Relaxed structures: Fm-3m LiCl(100) on Fd-3m ZnAl2S4(100)

4 cells of LiCl(100) on 1 of ZnAl2S4(100), with [01-1] along [011]; the film is strained by −1.8% and −1.8% in the plane and +1.5% along its normal. The learned potential PET-MAD placed the film on the substrate, for up to three pairs of terminations. DFT then relaxed up to 6 Å on each side of the interface, with the rest of the substrate held and the rest of the film rigid, and the same atoms of each slab alone.

The interface (16 Al, 32 Cl, 32 Li, 32 S and 8 Zn atoms), relaxed in r2SCAN+rVV10:
120
Lattice="7.0583 0 0 0 7.0583 0 0 0 56" pbc="T T F"
S 6.508 1.681 7.303
S 4.134 5.443 7.743
Al 5.408 0.062 8.181
Zn 6.99 2.797 9.159
S 1.976 0.064 9.997
Al 3.59 5.366 10.003
S 1.865 3.522 10.247
S 5.212 0.098 10.432
S 5.11 3.474 10.392
Al 3.441 1.74 10.594
Zn 0.277 0.055 11.535
S 3.499 5.2 12.609
S 3.484 1.966 12.849
Al 1.733 3.616 12.766
Al 5.269 3.596 12.771
S 0.013 1.943 12.872
S 7.054 5.215 12.855
Zn 3.529 0 14.027
S 1.635 3.529 15.182
S 5.423 3.529 15.182
Al 0 1.765 15.274
Al 0 5.294 15.274
S 1.635 0 15.366
S 5.423 0 15.366
Zn 3.529 3.529 16.522
S 0 1.635 17.678
S 0 5.423 17.678
Al 1.765 0 17.77
Al 5.294 0 17.77
S 3.529 1.635 17.861
S 3.529 5.423 17.861
Zn 0 3.529 19.017
S 1.894 0 20.173
S 5.164 0 20.173
Al 3.529 1.765 20.265
Al 3.529 5.294 20.265
S 1.894 3.529 20.357
S 5.164 3.529 20.357
Zn 0 0 21.513
S 3.536 1.934 22.681
S 7.033 1.951 22.709
S 3.524 5.21 22.701
Al 1.749 3.587 22.773
Al 5.273 3.604 22.78
S 7.041 5.2 22.929
Zn 3.719 0.05 24.042
Al 6.988 1.708 24.966
S 1.577 3.478 25.161
S 1.66 0.079 25.276
S 5.416 3.51 25.271
S 5.477 0.065 25.509
Al 0.011 5.37 25.501
Zn 3.471 2.788 26.291
Al 1.795 0.005 27.617
S 0.432 5.396 27.79
S 3.201 1.57 28.107
Li 6.951 5.213 30.54
Cl 1.688 6.984 30.492
Cl 5.213 3.484 30.599
Li 3.469 1.756 30.659
Cl 1.667 3.482 30.724
Cl 5.226 6.995 30.66
Li 6.938 1.747 30.846
Li 3.477 5.201 30.861
Cl 3.441 1.7 33.228
Li 1.67 3.482 33.192
Li 5.217 3.482 33.205
Cl 6.978 5.249 33.241
Li 5.217 6.997 33.17
Cl 6.978 1.7 33.259
Cl 3.442 5.247 33.264
Li 1.676 6.999 33.307
Li 3.442 1.709 35.816
Li 6.971 1.709 35.816
Cl 1.677 3.474 35.816
Cl 5.206 3.474 35.816
Li 3.442 5.238 35.816
Li 6.971 5.238 35.816
Cl 1.677 7.003 35.816
Cl 5.206 7.003 35.816
Cl 3.442 1.709 38.394
Cl 6.971 1.709 38.394
Li 1.677 3.474 38.394
Li 5.206 3.474 38.394
Cl 3.442 5.238 38.394
Cl 6.971 5.238 38.394
Li 1.677 7.003 38.394
Li 5.206 7.003 38.394
Li 3.442 1.709 40.973
Li 6.971 1.709 40.973
Cl 1.677 3.474 40.973
Cl 5.206 3.474 40.973
Li 3.442 5.238 40.973
Li 6.971 5.238 40.973
Cl 1.677 7.003 40.973
Cl 5.206 7.003 40.973
Cl 3.442 1.709 43.551
Cl 6.971 1.709 43.551
Li 1.677 3.474 43.551
Li 5.206 3.474 43.551
Cl 3.442 5.238 43.551
Cl 6.971 5.238 43.551
Li 1.677 7.003 43.551
Li 5.206 7.003 43.551
Cl 1.677 3.472 46.1
Cl 5.206 3.472 46.1
Cl 1.677 7.001 46.1
Cl 5.206 7.001 46.1
Li 3.448 1.714 46.167
Li 6.977 1.714 46.167
Li 3.448 5.243 46.167
Li 6.977 5.243 46.167
Li 1.679 3.475 48.549
Li 5.208 3.475 48.549
Li 1.679 7.005 48.549
Li 5.208 7.005 48.549
Cl 3.444 1.706 48.731
Cl 6.973 1.706 48.731
Cl 3.444 5.236 48.731
Cl 6.973 5.236 48.731

The strained slab of Fm-3m LiCl(100) alone (32 Cl and 32 Li atoms), relaxed in r2SCAN+rVV10:
64
Lattice="7.0583 0 0 0 7.0583 0 0 0 32" pbc="T T F"
Cl 1.666 3.469 6.953
Cl 5.195 3.467 6.953
Cl 1.661 6.997 6.952
Cl 5.19 6.997 6.953
Li 3.421 1.708 7.146
Li 6.951 1.71 7.146
Li 3.429 5.239 7.144
Li 6.958 5.238 7.148
Li 1.661 3.471 9.51
Li 5.19 3.472 9.5
Li 1.662 7.001 9.5
Li 5.19 7.001 9.508
Cl 3.427 1.706 9.585
Cl 6.957 1.706 9.585
Cl 3.429 5.235 9.584
Cl 6.957 5.235 9.586
Li 3.427 1.707 12.133
Li 6.956 1.707 12.133
Cl 1.662 3.472 12.133
Cl 5.191 3.472 12.133
Li 3.427 5.237 12.133
Li 6.956 5.237 12.133
Cl 1.662 7.001 12.133
Cl 5.191 7.001 12.133
Cl 3.427 1.707 14.712
Cl 6.956 1.707 14.712
Li 1.662 3.472 14.712
Li 5.191 3.472 14.712
Cl 3.427 5.237 14.712
Cl 6.956 5.237 14.712
Li 1.662 7.001 14.712
Li 5.191 7.001 14.712
Li 3.427 1.707 17.29
Li 6.956 1.707 17.29
Cl 1.662 3.472 17.29
Cl 5.191 3.472 17.29
Li 3.427 5.237 17.29
Li 6.956 5.237 17.29
Cl 1.662 7.001 17.29
Cl 5.191 7.001 17.29
Cl 3.427 1.707 19.868
Cl 6.956 1.707 19.868
Li 1.662 3.472 19.868
Li 5.191 3.472 19.868
Cl 3.427 5.237 19.868
Cl 6.956 5.237 19.868
Li 1.662 7.001 19.868
Li 5.191 7.001 19.868
Cl 1.663 3.47 22.417
Cl 5.192 3.47 22.417
Cl 1.663 6.999 22.417
Cl 5.192 6.999 22.417
Li 3.433 1.712 22.484
Li 6.962 1.712 22.484
Li 3.433 5.241 22.484
Li 6.962 5.241 22.484
Li 1.665 3.474 24.866
Li 5.194 3.474 24.866
Li 1.665 7.003 24.866
Li 5.194 7.003 24.866
Cl 3.429 1.704 25.048
Cl 6.959 1.704 25.048
Cl 3.429 5.234 25.048
Cl 6.959 5.234 25.048
